Relaxed crystal structures

CrAu7Bi (P4mm), relaxed in r2SCAN:
{"group": "P4mm", "cell": {"a": 3.946, "c": 11.646}, "sites": [["Cr", "1a", 0, 0, 0], ["Au", "1b", 0.5, 0.5, 0.0006], ["Au", "2c", 0.5, 0, 0.1822], ["Au", "2c", 0.5, 0, 0.4178], ["Au", "2c", 0.5, 0, 0.816], ["Bi", "1a", 0, 0, 0.6137]]}

CrAu7Bi (Cm), relaxed in r2SCAN:
{"group": "Cm", "cell": {"a": 9.006, "b": 4.02, "c": 9.749, "beta": 105.3}, "sites": [["Bi", "2a", 0, 0, 0], ["Au", "2a", 0.3435, 0, 0.1472], ["Au", "2a", 0.6784, 0, 0.2494], ["Au", "2a", 0.006, 0, 0.3519], ["Cr", "2a", 0.3334, 0, 0.4471], ["Au", "2a", 0.6623, 0, 0.5469], ["Au", "2a", -0.0127, 0, 0.6462], ["Au", "2a", 0.3217, 0, 0.7487], ["Au", "2a", 0.6568, 0, 0.8558]]}

CrAu7Bi (R3m), relaxed in r2SCAN:
{"group": "R3m", "cell": {"a": 5.755, "c": 141.706}, "sites": [["Au", "9b", 0.5024, 0.4976, 0], ["Bi", "3a", 0, 0, 0.0116], ["Au", "3a", 0, 0, 0.3493], ["Bi", "3a", 0, 0, 0.6862], ["Au", "9b", 0.499, 0.501, 0.6985], ["Bi", "3a", 0, 0, 0.7108], ["Au", "3a", 0, 0, 0.048], ["Bi", "3a", 0, 0, 0.3845], ["Au", "9b", 0.5004, 0.4996, 0.3973], ["Bi", "3a", 0, 0, 0.4101], ["Au", "3a", 0, 0, 0.7466], ["Bi", "3a", 0, 0, 0.0845], ["Au", "9b", 0.4971, 0.5029, 0.0959], ["Bi", "3a", 0, 0, 0.1088], ["Au", "3a", 0, 0, 0.4468], ["Bi", "3a", 0, 0, 0.78], ["Au", "9b", 0.4992, 0.5008, 0.7971], ["Au", "3a", 0, 0, 0.7997], ["Au", "9b", 0.4961, 0.5039, 0.1488], ["Cr", "3a", 0, 0, 0.1475], ["Au", "9b", 0.5023, 0.4977, 0.4985], ["Cr", "3a", 0, 0, 0.4988], ["Au", "9b", 0.5, 0.5, 0.8489], ["Au", "3a", 0, 0, 0.8487], ["Au", "9b", 0.499, 0.501, 0.1992], ["Cr", "3a", 0, 0, 0.1991], ["Au", "9b", 0.5013, 0.4987, 0.5491], ["Cr", "3a", 0, 0, 0.5492], ["Au", "9b", 0.5001, 0.4999, 0.8995], ["Au", "3a", 0, 0, 0.8995], ["Au", "9b", 0.4987, 0.5013, 0.2499], ["Cr", "3a", 0, 0, 0.2497], ["Au", "9b", 0.5014, 0.4986, 0.5997], ["Cr", "3a", 0, 0, 0.5999], ["Au", "9b", 0.4998, 0.5002, 0.9501], ["Au", "3a", 0, 0, 0.95], ["Au", "9b", 0.4989, 0.5011, 0.3004], ["Cr", "3a", 0, 0, 0.3003], ["Au", "9b", 0.4989, 0.5011, 0.6503], ["Cr", "3a", 0, 0, 0.6502]]}

CrAu5 (P-3m1), relaxed in r2SCAN:
{"group": "P-3m1", "cell": {"a": 5.799, "c": 7.105}, "sites": [["Au", "1a", 0, 0, 0], ["Au", "3e", 0.5, 0, 0], ["Cr", "2d", "1/3", "2/3", 0.334], ["Au", "6i", 0.832, 0.168, 0.3367]]}

CrAu7Bi (C2/m), relaxed in r2SCAN:
{"group": "C2/m", "cell": {"a": 9.043, "b": 4.152, "c": 74.56, "beta": 91.29}, "sites": [["Au", "4i", 0.1541, 0, 0.0061], ["Au", "4i", 0.4541, 0, 0.0187], ["Cr", "4i", 0.7563, 0, 0.0305], ["Au", "4i", 0.0586, 0, 0.0423], ["Au", "4i", 0.3587, 0, 0.0549], ["Au", "4i", 0.6668, 0, 0.0671], ["Au", "4i", 0.9669, 0, 0.0797], ["Cr", "4i", 0.2691, 0, 0.0915], ["Au", "4i", 0.5713, 0, 0.1033], ["Au", "4i", 0.8713, 0, 0.116], ["Au", "4i", 0.1795, 0, 0.1281], ["Au", "4i", 0.4796, 0, 0.1407], ["Cr", "4i", 0.7817, 0, 0.1525], ["Au", "4i", 0.0837, 0, 0.1644], ["Au", "4i", 0.3834, 0, 0.1769], ["Au", "4i", 0.6913, 0, 0.1892], ["Au", "4i", -0.0084, 0, 0.2018], ["Cr", "4i", 0.2942, 0, 0.2135], ["Au", "4i", 0.5971, 0, 0.2256], ["Au", "4i", 0.8981, 0, 0.2378], ["Au", "4i", 0.2055, 0, 0.2501], ["Au", "4i", 0.5104, 0, 0.2631], ["Au", "4i", 0.8138, 0, 0.2753], ["Au", "4i", 0.1173, 0, 0.2879], ["Au", "4i", 0.4202, 0, 0.3005], ["Au", "4i", 0.7249, 0, 0.3129], ["Au", "4i", 0.0305, 0, 0.3255], ["Au", "4i", 0.3361, 0, 0.338], ["Au", "4i", 0.6359, 0, 0.3502], ["Au", "4i", 0.9319, 0, 0.3637], ["Au", "4i", 0.2373, 0, 0.3753], ["Au", "4i", 0.5561, 0, 0.3879], ["Bi", "4i", 0.9425, 0, 0.4086], ["Bi", "4i", 0.2052, 0, 0.4357], ["Bi", "4i", 0.5688, 0, 0.4597], ["Bi", "4i", 0.8199, 0, 0.4882]]}

CrAu7Bi (Amm2), relaxed in r2SCAN:
{"group": "Amm2", "cell": {"a": 18.875, "b": 4.076, "c": 8.91}, "sites": [["Bi", "2a", 0, 0, 0], ["Au", "4c", 0.0759, 0, 0.3011], ["Au", "4c", 0.1266, 0, 0.6072], ["Au", "4c", 0.1761, 0, 0.9068], ["Cr", "4c", 0.2237, 0, 0.2078], ["Au", "4c", 0.2735, 0, 0.5076], ["Au", "4c", 0.3228, 0, 0.8062], ["Au", "4c", 0.3734, 0, 0.1125], ["Au", "4c", 0.4249, 0, 0.417], ["Bi", "2b", 0.5, 0, 0.7188]]}

CrAu7Bi (P2/m), relaxed in r2SCAN:
{"group": "P2/m", "cell": {"a": 5.724, "b": 4.188, "c": 57.422, "beta": 93.79}, "sites": [["Au", "2m", 0.2509, 0, 0.0009], ["Au", "2n", 0.0216, 0.5, 0.0255], ["Au", "2n", 0.5168, 0.5, 0.0256], ["Cr", "2m", 0.2864, 0, 0.0504], ["Au", "2m", 0.784, 0, 0.0503], ["Au", "2n", 0.0488, 0.5, 0.0747], ["Au", "2n", 0.5438, 0.5, 0.0755], ["Au", "2m", 0.3087, 0, 0.1003], ["Au", "2m", 0.8028, 0, 0.1012], ["Au", "2n", 0.0631, 0.5, 0.1254], ["Cr", "2n", 0.5628, 0.5, 0.1255], ["Au", "2m", 0.3219, 0, 0.15], ["Au", "2m", 0.8161, 0, 0.1508], ["Au", "2n", 0.0738, 0.5, 0.1762], ["Au", "2n", 0.5796, 0.5, 0.1755], ["Au", "2m", 0.3325, 0, 0.2008], ["Cr", "2m", 0.8326, 0, 0.2008], ["Au", "2n", 0.0856, 0.5, 0.2258], ["Au", "2n", 0.5918, 0.5, 0.2252], ["Au", "2m", 0.3442, 0, 0.2516], ["Au", "2m", 0.849, 0, 0.2509], ["Cr", "2n", 0.1037, 0.5, 0.2756], ["Au", "2n", 0.6058, 0.5, 0.2762], ["Au", "2m", 0.3676, 0, 0.301], ["Au", "2m", 0.8685, 0, 0.3009], ["Au", "2n", 0.1325, 0.5, 0.3246], ["Au", "2n", 0.6354, 0.5, 0.3282], ["Au", "2m", 0.4043, 0, 0.3525], ["Au", "2m", 0.8988, 0, 0.3526], ["Bi", "2n", 0.1702, 0.5, 0.3799], ["Bi", "2m", 0.682, 0, 0.3987], ["Au", "2n", 0.4516, 0.5, 0.4264], ["Au", "2n", 0.9489, 0.5, 0.4263], ["Bi", "2m", 0.2179, 0, 0.453], ["Bi", "2n", 0.7315, 0.5, 0.4733], ["Au", "1c", 0, 0, 0.5], ["Au", "1g", 0.5, 0, 0.5]]}

CrAu5 (C2/m), relaxed in r2SCAN:
{"group": "C2/m", "cell": {"a": 9.051, "b": 4.089, "c": 5.827, "beta": 107.05}, "sites": [["Cr", "2a", 0, 0, 0], ["Au", "4i", 0.3326, 0, 0.1621], ["Au", "4i", 0.6622, 0, 0.3278], ["Au", "2c", 0, 0, 0.5]]}

CrAu7Bi (Pm), relaxed in r2SCAN:
{"group": "Pm", "cell": {"a": 5.711, "b": 4.195, "c": 57.345, "beta": 91.28}, "sites": [["Au", "1a", 0.25, 0, 0], ["Au", "1a", 0.7448, 0, 0.0001], ["Au", "1b", 0.0034, 0.5, 0.0279], ["Au", "1b", 0.5023, 0.5, 0.0243], ["Au", "1a", 0.2564, 0, 0.0517], ["Au", "1a", 0.7577, 0, 0.0515], ["Cr", "1b", 0.0102, 0.5, 0.077], ["Au", "1b", 0.5087, 0.5, 0.0763], ["Au", "1a", 0.254, 0, 0.1017], ["Au", "1a", 0.7589, 0, 0.1009], ["Au", "1b", 0.0054, 0.5, 0.1267], ["Au", "1b", 0.499, 0.5, 0.1274], ["Cr", "1a", 0.2465, 0, 0.1518], ["Au", "1a", 0.7467, 0, 0.1516], ["Au", "1b", -0.0061, 0.5, 0.1762], ["Au", "1b", 0.4881, 0.5, 0.177], ["Au", "1a", 0.2398, 0, 0.2017], ["Au", "1a", 0.7337, 0, 0.2025], ["Au", "1b", -0.0188, 0.5, 0.227], ["Cr", "1b", 0.4813, 0.5, 0.227], ["Au", "1a", 0.2291, 0, 0.2513], ["Au", "1a", 0.7231, 0, 0.2522], ["Au", "1b", -0.0316, 0.5, 0.2778], ["Au", "1b", 0.4745, 0.5, 0.2769], ["Au", "1a", 0.216, 0, 0.3021], ["Cr", "1a", 0.7159, 0, 0.3021], ["Au", "1b", -0.0425, 0.5, 0.3274], ["Au", "1b", 0.4634, 0.5, 0.3265], ["Au", "1a", 0.2026, 0, 0.3529], ["Au", "1a", 0.7086, 0, 0.352], ["Cr", "1b", -0.05, 0.5, 0.3773], ["Au", "1b", 0.4501, 0.5, 0.3773], ["Au", "1a", 0.1915, 0, 0.4025], ["Au", "1a", 0.6975, 0, 0.4017], ["Au", "1b", -0.057, 0.5, 0.4272], ["Au", "1b", 0.437, 0.5, 0.4281], ["Cr", "1a", 0.1849, 0, 0.4524], ["Au", "1a", 0.6848, 0, 0.4525], ["Au", "1b", -0.0674, 0.5, 0.4769], ["Au", "1b", 0.4266, 0.5, 0.4777], ["Au", "1a", 0.1784, 0, 0.5024], ["Au", "1a", 0.6725, 0, 0.5032], ["Au", "1b", -0.0799, 0.5, 0.5277], ["Cr", "1b", 0.4201, 0.5, 0.5276], ["Au", "1a", 0.1678, 0, 0.5522], ["Au", "1a", 0.6616, 0, 0.5529], ["Au", "1b", -0.0909, 0.5, 0.5784], ["Au", "1b", 0.4142, 0.5, 0.5776], ["Au", "1a", 0.1589, 0, 0.6032], ["Cr", "1a", 0.6585, 0, 0.6028], ["Au", "1b", -0.0912, 0.5, 0.6278], ["Au", "1b", 0.4148, 0.5, 0.6273], ["Au", "1a", 0.1639, 0, 0.6541], ["Au", "1a", 0.6677, 0, 0.6529], ["Au", "1b", -0.0777, 0.5, 0.6802], ["Au", "1b", 0.4238, 0.5, 0.6778], ["Au", "1a", 0.1744, 0, 0.7051], ["Au", "1a", 0.681, 0, 0.7049], ["Bi", "1b", 0.4369, 0.5, 0.7325], ["Bi", "1a", -0.0616, 0, 0.7512], ["Au", "1b", 0.1955, 0.5, 0.7789], ["Au", "1b", 0.6984, 0.5, 0.779], ["Bi", "1a", 0.4533, 0, 0.8056], ["Bi", "1b", -0.0421, 0.5, 0.8257], ["Au", "1a", 0.2142, 0, 0.8526], ["Au", "1a", 0.7144, 0, 0.8525], ["Bi", "1b", 0.4715, 0.5, 0.8793], ["Bi", "1a", -0.0236, 0, 0.8995], ["Au", "1b", 0.2339, 0.5, 0.9262], ["Au", "1b", 0.7308, 0.5, 0.9261], ["Bi", "1a", 0.4882, 0, 0.9538], ["Bi", "1b", -0.0082, 0.5, 0.9726]]}

CrAu7Bi (Pmmn), relaxed in r2SCAN:
{"group": "Pmmn", "origin": 2, "cell": {"a": 4.108, "b": 12.376, "c": 19.934}, "sites": [["Cr", "2a", 0.25, 0.25, 0.203], ["Cr", "4e", 0.25, 0.0814, 0.8985], ["Au", "2a", 0.25, 0.25, 0.5922], ["Au", "2a", 0.25, 0.25, 0.7982], ["Au", "2a", 0.25, 0.25, 0.997], ["Au", "2b", 0.25, 0.75, 0.1018], ["Au", "2b", 0.25, 0.75, 0.3054], ["Au", "2b", 0.25, 0.75, 0.696], ["Au", "2b", 0.25, 0.75, 0.8972], ["Au", "4e", 0.25, 0.0819, 0.6929], ["Au", "4e", 0.25, 0.0829, 0.1029], ["Au", "4e", 0.25, 0.0869, 0.3053], ["Au", "4e", 0.25, 0.582, 0.0008], ["Au", "4e", 0.25, 0.5839, 0.2013], ["Au", "4e", 0.25, 0.5843, 0.7966], ["Au", "4e", 0.25, 0.5853, 0.591], ["Bi", "2a", 0.25, 0.25, 0.4453], ["Bi", "4e", 0.25, 0.5823, 0.4415]]}

Au8Bi (P4/nmm), relaxed in r2SCAN:
{"group": "P4/nmm", "origin": 2, "cell": {"a": 4.152, "c": 19.859}, "sites": [["Au", "2c", 0.25, 0.25, 0.2058], ["Au", "2c", 0.25, 0.25, 0.4103], ["Au", "2c", 0.25, 0.25, 0.7954], ["Au", "2c", 0.25, 0.25, 1.0004], ["Au", "4f", 0.75, 0.25, 0.1026], ["Au", "4f", 0.75, 0.25, 0.3078], ["Bi", "2c", 0.25, 0.25, 0.5587]]}
